Relaxed crystal structures

Ge3N4 (P63/m), relaxed in r2SCANh:
{"group": "P6_3/m", "cell": {"a": 8.021, "c": 3.072}, "sites": [["Ge", "6h", 0.1716, 0.4062, 0.25], ["N", "2c", "1/3", "2/3", 0.25], ["N", "6h", 0.3305, 0.3024, 0.25]]}

ZrGe11N16 (Pm), relaxed in r2SCANh:
{"group": "Pm", "cell": {"a": 8.043, "b": 6.225, "c": 8.065, "beta": 119.07}, "sites": [["Zr", "1a", 0, 0, 0], ["Ge", "1a", 0.0746, 0, 0.423], ["Ge", "1a", 0.4445, 0, 0.363], ["Ge", "1b", 0.0044, 0.5, 0.9861], ["Ge", "1b", 0.0681, 0.5, 0.4099], ["Ge", "1b", 0.4266, 0.5, 0.3424], ["Ge", "2c", 0.2443, 0.2516, 0.8177], ["Ge", "2c", 0.5961, 0.2577, 0.7502], ["Ge", "2c", 0.6657, 0.2506, 0.1727], ["N", "1a", 0.1735, 0, 0.8812], ["N", "1a", 0.1921, 0, 0.2807], ["N", "1a", 0.5523, 0, 0.6227], ["N", "1a", 0.8143, 0, 0.2356], ["N", "1b", 0.166, 0.5, 0.2445], ["N", "1b", 0.1724, 0.5, 0.8913], ["N", "1b", 0.5135, 0.5, 0.6003], ["N", "1b", 0.8076, 0.5, 0.2495], ["N", "2c", 0.13, 0.2537, 0.5561], ["N", "2c", 0.5024, 0.253, 0.9158], ["N", "2c", 0.5126, 0.2487, 0.2853], ["N", "2c", 0.8508, 0.271, 0.9053]]}

Ge11CN16 (Pm), relaxed in r2SCANh:
{"group": "Pm", "cell": {"a": 7.858, "b": 6.057, "c": 7.863, "beta": 119.65}, "sites": [["Ge", "1a", 0, 0, 0], ["Ge", "1a", 0.0579, 0, 0.4293], ["Ge", "1a", 0.4173, 0, 0.3593], ["Ge", "1b", 0.0226, 0.5, 0.0183], ["Ge", "1b", 0.0911, 0.5, 0.4353], ["Ge", "2c", 0.2474, 0.2502, 0.8385], ["Ge", "2c", 0.5988, 0.2563, 0.7592], ["Ge", "2c", 0.6593, 0.2626, 0.2021], ["C", "1b", 0.4248, 0.5, 0.3675], ["N", "1a", 0.1543, 0, 0.2626], ["N", "1a", 0.1791, 0, 0.9165], ["N", "1a", 0.5386, 0, 0.624], ["N", "1a", 0.7891, 0, 0.2906], ["N", "1b", 0.1649, 0.5, 0.8968], ["N", "1b", 0.2085, 0.5, 0.2833], ["N", "1b", 0.5158, 0.5, 0.5919], ["N", "1b", 0.8236, 0.5, 0.2689], ["N", "2c", 0.1433, 0.2475, 0.575], ["N", "2c", 0.4898, 0.2889, 0.3045], ["N", "2c", 0.5088, 0.255, 0.9344], ["N", "2c", 0.8646, 0.2567, 0.9276]]}

SnGe11N16 (Pm), relaxed in r2SCANh:
{"group": "Pm", "cell": {"a": 8.067, "b": 6.205, "c": 8.082, "beta": 119.73}, "sites": [["Sn", "1a", 0, 0, 0], ["Ge", "1a", 0.3652, 0, 0.4344], ["Ge", "1a", 0.4273, 0, 0.0678], ["Ge", "1b", 0.3507, 0.5, 0.4213], ["Ge", "1b", 0.4159, 0.5, 0.0649], ["Ge", "1b", 0.9913, 0.5, 0.0011], ["Ge", "2c", 0.1836, 0.2505, 0.6607], ["Ge", "2c", 0.7585, 0.2554, 0.5917], ["Ge", "2c", 0.8245, 0.2524, 0.2416], ["N", "1a", 0.2541, 0, 0.8062], ["N", "1a", 0.28, 0, 0.1799], ["N", "1a", 0.6258, 0, 0.5388], ["N", "1a", 0.8876, 0, 0.1728], ["N", "1b", 0.251, 0.5, 0.1612], ["N", "1b", 0.2605, 0.5, 0.8031], ["N", "1b", 0.6103, 0.5, 0.5126], ["N", "1b", 0.8971, 0.5, 0.1681], ["N", "2c", 0.2906, 0.2493, 0.5041], ["N", "2c", 0.5624, 0.2534, 0.1306], ["N", "2c", 0.911, 0.2679, 0.8486], ["N", "2c", 0.9243, 0.2528, 0.4997]]}

Ge11SiN16 (Pm), relaxed in r2SCANh:
{"group": "Pm", "cell": {"a": 7.977, "b": 6.114, "c": 7.983, "beta": 119.91}, "sites": [["Ge", "1a", 0, 0, 0], ["Ge", "1a", 0.0645, 0, 0.6407], ["Ge", "1a", 0.4233, 0, 0.0627], ["Ge", "1b", 0.4177, 0.5, 0.0568], ["Ge", "1b", 0.9995, 0.5, 0.9934], ["Ge", "2c", 0.2322, 0.2526, 0.4056], ["Ge", "2c", 0.5933, 0.2503, 0.8258], ["Ge", "2c", 0.6588, 0.2518, 0.4675], ["Si", "1b", 0.0607, 0.5, 0.6386], ["N", "1a", 0.1533, 0, 0.2643], ["N", "1a", 0.1627, 0, 0.9018], ["N", "1a", 0.5238, 0, 0.9003], ["N", "1a", 0.8007, 0, 0.5323], ["N", "1b", 0.1564, 0.5, 0.8869], ["N", "1b", 0.159, 0.5, 0.2572], ["N", "1b", 0.5285, 0.5, 0.9041], ["N", "1b", 0.8096, 0.5, 0.5375], ["N", "2c", 0.1285, 0.2611, 0.5675], ["N", "2c", 0.4945, 0.2513, 0.5651], ["N", "2c", 0.4964, 0.2518, 0.2044], ["N", "2c", 0.8561, 0.2497, 0.928]]}

HfGe11N16 (Pm), relaxed in r2SCANh:
{"group": "Pm", "cell": {"a": 8.043, "b": 6.22, "c": 8.063, "beta": 119.15}, "sites": [["Hf", "1a", 0, 0, 0], ["Ge", "1a", 0.0727, 0, 0.4235], ["Ge", "1a", 0.4416, 0, 0.3638], ["Ge", "1b", 0.0027, 0.5, 0.9877], ["Ge", "1b", 0.0667, 0.5, 0.4113], ["Ge", "1b", 0.4252, 0.5, 0.3446], ["Ge", "2c", 0.2427, 0.2518, 0.819], ["Ge", "2c", 0.595, 0.2572, 0.7524], ["Ge", "2c", 0.664, 0.2505, 0.1749], ["N", "1a", 0.1711, 0, 0.8825], ["N", "1a", 0.1883, 0, 0.2793], ["N", "1a", 0.5487, 0, 0.6235], ["N", "1a", 0.812, 0, 0.2387], ["N", "1b", 0.1646, 0.5, 0.2464], ["N", "1b", 0.1701, 0.5, 0.8922], ["N", "1b", 0.5133, 0.5, 0.6029], ["N", "1b", 0.8059, 0.5, 0.2515], ["N", "2c", 0.1293, 0.2534, 0.5575], ["N", "2c", 0.5009, 0.2528, 0.9177], ["N", "2c", 0.5103, 0.2488, 0.2868], ["N", "2c", 0.8504, 0.2691, 0.9077]]}

TiGe11N16 (Pm), relaxed in r2SCANh:
{"group": "Pm", "cell": {"a": 8.03, "b": 6.177, "c": 8.032, "beta": 119.62}, "sites": [["Ti", "1a", 0, 0, 0], ["Ge", "1a", 0.0674, 0, 0.4243], ["Ge", "1a", 0.43, 0, 0.3638], ["Ge", "1b", 0.003, 0.5, 0.9991], ["Ge", "1b", 0.0652, 0.5, 0.4209], ["Ge", "1b", 0.4239, 0.5, 0.3564], ["Ge", "2c", 0.2393, 0.2508, 0.8273], ["Ge", "2c", 0.5959, 0.2531, 0.7637], ["Ge", "2c", 0.6607, 0.2501, 0.1863], ["N", "1a", 0.1645, 0, 0.8936], ["N", "1a", 0.1716, 0, 0.2676], ["N", "1a", 0.5358, 0, 0.6258], ["N", "1a", 0.805, 0, 0.2582], ["N", "1b", 0.164, 0.5, 0.2585], ["N", "1b", 0.164, 0.5, 0.8966], ["N", "1b", 0.5219, 0.5, 0.6174], ["N", "1b", 0.8033, 0.5, 0.262], ["N", "2c", 0.1317, 0.251, 0.5649], ["N", "2c", 0.499, 0.2512, 0.927], ["N", "2c", 0.5031, 0.2495, 0.2925], ["N", "2c", 0.8562, 0.2574, 0.9219]]}
